Relaxed structures: Pnma ThS2(001) on I41/a CaWO4(112)

3 cells of ThS2(001) on 2 of CaWO4(112), with [100] along [1-10]; the film is strained by +4.7% and +1.6% in the plane and −2.5% along its normal. The learned potential PET-MAD placed the film on the substrate, for up to three pairs of terminations. DFT then relaxed up to 6 Å on each side of the interface, with the rest of the substrate held and the rest of the film rigid, and the same atoms of each slab alone.

The interface (24 Ca, 96 O, 72 S, 36 Th and 24 W atoms), relaxed in r2SCAN+rVV10:
252
Lattice="0 7.3846 0 -13.464 0 0 0 0 57.6" pbc="T T F"
O -13.268 5.688 6.979
O -6.536 5.688 6.979
O -9.557 5.942 7.901
O -2.825 5.942 7.901
O -11.752 0.399 8.11
O -5.02 0.399 8.11
O -9.149 1.527 8.287
O -2.417 1.527 8.287
W -10.117 0.044 8.683
W -3.385 0.044 8.683
W -13.462 5.483 8.665
W -6.73 5.483 8.665
Ca -9.975 3.776 8.81
Ca -3.243 3.776 8.81
Ca -6.837 1.698 8.852
Ca -0.105 1.698 8.852
O -7.674 3.942 8.857
O -0.942 3.942 8.857
O -11.854 5.08 9.375
O -5.122 5.08 9.375
O -7.436 6.965 9.47
O -0.704 6.965 9.47
O -11.46 2.258 10.045
O -4.728 2.258 10.045
O -10.133 7.13 10.471
O -3.401 7.13 10.471
O -7.493 2.203 11.024
O -0.76 2.203 11.024
O -9.673 4.058 11.113
O -2.941 4.058 11.113
O -7.091 5.136 11.548
O -0.359 5.136 11.548
W -11.451 1.849 11.787
W -4.719 1.849 11.787
W -8.081 3.684 11.833
W -1.349 3.684 11.833
Ca -11.461 5.554 11.77
Ca -4.729 5.554 11.77
Ca -8.114 7.351 11.787
Ca -1.382 7.351 11.787
O -12.452 0.387 12.032
O -5.72 0.387 12.032
O -9.841 1.552 12.504
O -3.108 1.552 12.504
O -12.102 3.298 12.607
O -5.37 3.298 12.607
O -9.43 5.851 13.145
O -2.697 5.851 13.145
O -8.112 3.38 13.587
O -1.38 3.38 13.587
O -12.161 5.915 14.112
O -5.429 5.915 14.112
O -7.699 0.312 14.217
O -0.967 0.312 14.217
O -11.818 1.469 14.634
O -5.086 1.469 14.634
W -12.807 0 14.91
W -6.075 0 14.91
Ca -9.441 1.846 14.91
Ca -2.709 1.846 14.91
Ca -12.807 3.692 14.91
Ca -6.075 3.692 14.91
W -9.441 5.538 14.91
W -2.709 5.538 14.91
O -10.43 4.069 15.185
O -3.698 4.069 15.185
O -7.818 5.226 15.602
O -1.086 5.226 15.602
O -10.088 7.008 15.707
O -3.356 7.008 15.707
O -7.404 2.158 16.232
O -0.672 2.158 16.232
O -12.819 7.072 16.674
O -6.087 7.072 16.674
O -10.136 2.223 17.2
O -3.404 2.223 17.2
O -12.406 4.004 17.305
O -5.674 4.004 17.305
O -9.793 5.162 17.722
O -3.061 5.162 17.722
Ca -10.782 0 17.997
Ca -4.05 0 17.997
W -7.416 1.846 17.997
W -0.684 1.846 17.997
W -10.782 3.692 17.997
W -4.05 3.692 17.997
Ca -7.416 5.538 17.997
Ca -0.684 5.538 17.997
O -8.405 0.377 18.272
O -1.673 0.377 18.272
O -12.525 1.534 18.689
O -5.793 1.534 18.689
O -8.063 3.315 18.794
O -1.331 3.315 18.794
O -12.111 5.851 19.32
O -5.379 5.851 19.32
O -10.794 3.38 19.762
O -4.062 3.38 19.762
O -8.046 5.91 20.292
O -1.34 5.91 20.278
O -10.332 0.303 20.418
O -3.604 0.352 20.407
O -7.754 1.501 20.826
O -1.021 1.476 20.846
Ca -8.796 3.694 21.031
W -8.699 0 21.093
Ca -12.099 1.824 21.086
Ca -5.369 1.854 21.104
Ca -2.037 3.716 21.076
W -12.15 5.536 21.079
W -5.41 5.586 21.092
W -1.99 7.376 21.088
O -13.115 4.06 21.414
O -6.367 4.081 21.49
O -10.53 5.224 21.746
O -3.776 5.29 21.739
O -6.005 7.075 21.844
O -12.768 6.984 21.92
O -10.131 2.244 22.412
O -3.406 2.318 22.458
O -8.717 7.042 22.832
O -2.019 7.045 22.837
O -12.707 2.203 23.339
O -8.384 4.192 23.301
O -6.003 2.24 23.396
O -1.599 4.181 23.434
W -6.719 3.835 23.83
O -5.708 5.32 23.795
O -12.443 5.122 24.016
W -0.011 3.654 24.076
Ca -10.126 5.547 24.068
W -10.172 1.839 24.16
W -3.264 1.966 24.205
Ca -3.426 5.683 24.164
Ca -13.355 0.022 24.298
O -11.049 0.296 24.386
O -4.237 0.501 24.522
O -1.573 1.623 24.509
Ca -6.582 0.229 24.628
O -8.525 1.563 24.667
O -10.759 3.259 25.143
O -3.661 3.462 25.181
O -6.919 3.651 25.567
O -0.118 3.314 25.81
S -0.881 5.999 26.65
S -9.495 5.743 26.778
S -5.092 5.823 26.884
Th -11.854 4.002 27.301
S -11.876 1.116 27.435
S -7.3 1.103 27.497
S -2.891 1.23 27.486
Th -2.86 4.05 27.484
Th -7.358 3.986 27.754
S -9.725 3.094 28.861
S -5.039 3.147 28.943
S -0.582 3.214 28.866
Th -9.648 0.273 29.018
Th -0.65 0.387 29.033
Th -5.057 0.32 29.059
S -11.863 5.768 29.542
S -2.843 5.774 29.667
S -7.401 5.802 29.772
S -7.385 2.156 31.044
S -11.883 2.099 31.086
S -2.836 2.093 31.07
Th -9.629 4.074 31.526
Th -0.633 4.094 31.525
Th -5.12 4.093 31.561
S -9.615 6.989 31.83
S -5.127 6.989 31.83
S -0.639 6.989 31.83
S -11.859 4.957 33.009
S -7.371 4.957 33.009
S -2.883 4.957 33.009
Th -11.859 0.441 33.357
Th -7.371 0.441 33.357
Th -2.883 0.441 33.357
S -9.614 2.472 33.805
S -5.127 2.472 33.805
S -0.638 2.472 33.805
S -9.615 6.162 35.238
S -5.127 6.162 35.238
S -0.639 6.162 35.238
Th -11.859 4.131 35.686
Th -7.37 4.131 35.686
Th -2.883 4.131 35.686
S -11.859 1.264 36.033
S -7.371 1.264 36.033
S -2.883 1.264 36.033
S -9.614 3.296 37.212
S -5.126 3.296 37.212
S -0.638 3.296 37.212
Th -9.615 0.426 37.56
Th -5.127 0.426 37.56
Th -0.639 0.426 37.56
S -11.859 5.781 38.008
S -7.371 5.781 38.008
S -2.883 5.781 38.008
S -11.859 2.09 39.441
S -7.371 2.09 39.441
S -2.883 2.09 39.441
Th -9.614 4.12 39.889
Th -5.127 4.12 39.889
Th -0.638 4.12 39.889
S -9.615 6.989 40.237
S -5.127 6.989 40.237
S -0.639 6.989 40.237
S -11.859 4.957 41.416
S -7.371 4.957 41.416
S -2.883 4.957 41.416
Th -11.859 0.441 41.763
Th -7.371 0.441 41.763
Th -2.883 0.441 41.763
S -9.614 2.472 42.211
S -5.127 2.472 42.211
S -0.638 2.472 42.211
S -9.615 6.162 43.645
S -5.127 6.162 43.645
S -0.639 6.162 43.645
Th -11.859 4.131 44.092
Th -7.37 4.131 44.092
Th -2.883 4.131 44.092
S -11.859 1.264 44.44
S -7.371 1.264 44.44
S -2.883 1.264 44.44
S -9.614 3.296 45.619
S -5.126 3.296 45.619
S -0.638 3.296 45.619
Th -9.615 0.385 45.884
Th -5.127 0.385 45.884
Th -0.639 0.385 45.884
S -11.858 5.814 46.365
S -7.37 5.814 46.365
S -2.882 5.814 46.365
S -11.863 2.127 47.731
S -7.375 2.127 47.731
S -2.887 2.127 47.731
Th -9.629 4.039 48.476
Th -5.141 4.039 48.476
Th -0.652 4.039 48.476
S -9.619 6.84 48.504
S -5.131 6.84 48.504
S -0.643 6.84 48.504
Th -11.867 0.439 49.815
Th -7.379 0.439 49.815
Th -2.891 0.439 49.815
S -11.865 4.923 50.013
S -7.377 4.923 50.013
S -2.889 4.923 50.013
S -9.619 1.969 50.643
S -5.131 1.969 50.643
S -0.643 1.969 50.643

The strained slab of Pnma ThS2(001) alone (72 S and 36 Th atoms), relaxed in r2SCAN+rVV10:
108
Lattice="0 7.3846 0 -13.464 0 0 0 0 38.4" pbc="T T F"
S -9.623 5.716 7.305
S -5.135 5.715 7.307
S -0.648 5.715 7.305
S -11.867 1.294 7.93
S -7.381 1.292 7.931
S -2.89 1.292 7.932
Th -11.866 4.166 8.059
Th -7.379 4.163 8.062
Th -2.89 4.163 8.062
S -9.624 3.195 9.399
S -5.135 3.191 9.399
S -0.645 3.194 9.399
Th -9.625 0.38 9.466
Th -5.136 0.376 9.463
Th -0.646 0.38 9.466
S -11.868 5.858 10.154
S -7.378 5.855 10.156
S -2.892 5.854 10.156
S -11.865 2.168 11.565
S -7.379 2.17 11.566
S -2.888 2.17 11.567
Th -9.621 4.123 12.036
Th -5.133 4.122 12.035
Th -0.646 4.122 12.036
S -9.622 7.037 12.307
S -5.134 7.037 12.307
S -0.646 7.037 12.307
S -11.865 5.006 13.486
S -7.377 5.006 13.486
S -2.889 5.006 13.486
Th -11.865 0.489 13.834
Th -7.377 0.489 13.834
Th -2.889 0.489 13.834
S -9.621 2.52 14.282
S -5.133 2.52 14.282
S -0.645 2.52 14.282
S -9.621 6.211 15.715
S -5.133 6.211 15.715
S -0.645 6.211 15.715
Th -11.865 4.18 16.163
Th -7.377 4.18 16.163
Th -2.889 4.18 16.163
S -11.865 1.312 16.51
S -7.377 1.312 16.51
S -2.889 1.312 16.51
S -9.621 3.344 17.689
S -5.133 3.344 17.689
S -0.645 3.344 17.689
Th -9.621 0.475 18.037
Th -5.133 0.475 18.037
Th -0.645 0.475 18.037
S -11.865 5.829 18.485
S -7.377 5.829 18.485
S -2.889 5.829 18.485
S -11.865 2.138 19.918
S -7.377 2.138 19.918
S -2.889 2.138 19.918
Th -9.621 4.168 20.366
Th -5.133 4.168 20.366
Th -0.645 4.168 20.366
S -9.622 7.037 20.714
S -5.134 7.037 20.714
S -0.646 7.037 20.714
S -11.865 5.006 21.893
S -7.377 5.006 21.893
S -2.889 5.006 21.893
Th -11.865 0.489 22.24
Th -7.377 0.489 22.24
Th -2.889 0.489 22.24
S -9.621 2.52 22.689
S -5.133 2.52 22.689
S -0.645 2.52 22.689
S -9.621 6.211 24.122
S -5.133 6.211 24.122
S -0.645 6.211 24.122
Th -11.865 4.18 24.569
Th -7.377 4.18 24.569
Th -2.889 4.18 24.569
S -11.865 1.312 24.917
S -7.377 1.312 24.917
S -2.889 1.312 24.917
S -9.621 3.344 26.096
S -5.133 3.344 26.096
S -0.645 3.344 26.096
Th -9.621 0.433 26.361
Th -5.133 0.433 26.361
Th -0.645 0.433 26.361
S -11.865 5.862 26.842
S -7.377 5.862 26.842
S -2.889 5.862 26.842
S -11.869 2.175 28.208
S -7.381 2.175 28.208
S -2.893 2.175 28.208
Th -9.635 4.087 28.953
Th -5.147 4.087 28.953
Th -0.659 4.087 28.953
S -9.625 6.888 28.982
S -5.137 6.888 28.982
S -0.649 6.888 28.982
Th -11.873 0.487 30.292
Th -7.385 0.487 30.292
Th -2.897 0.487 30.292
S -11.872 4.971 30.49
S -7.384 4.971 30.49
S -2.896 4.971 30.49
S -9.626 2.017 31.12
S -5.138 2.017 31.12
S -0.65 2.017 31.12
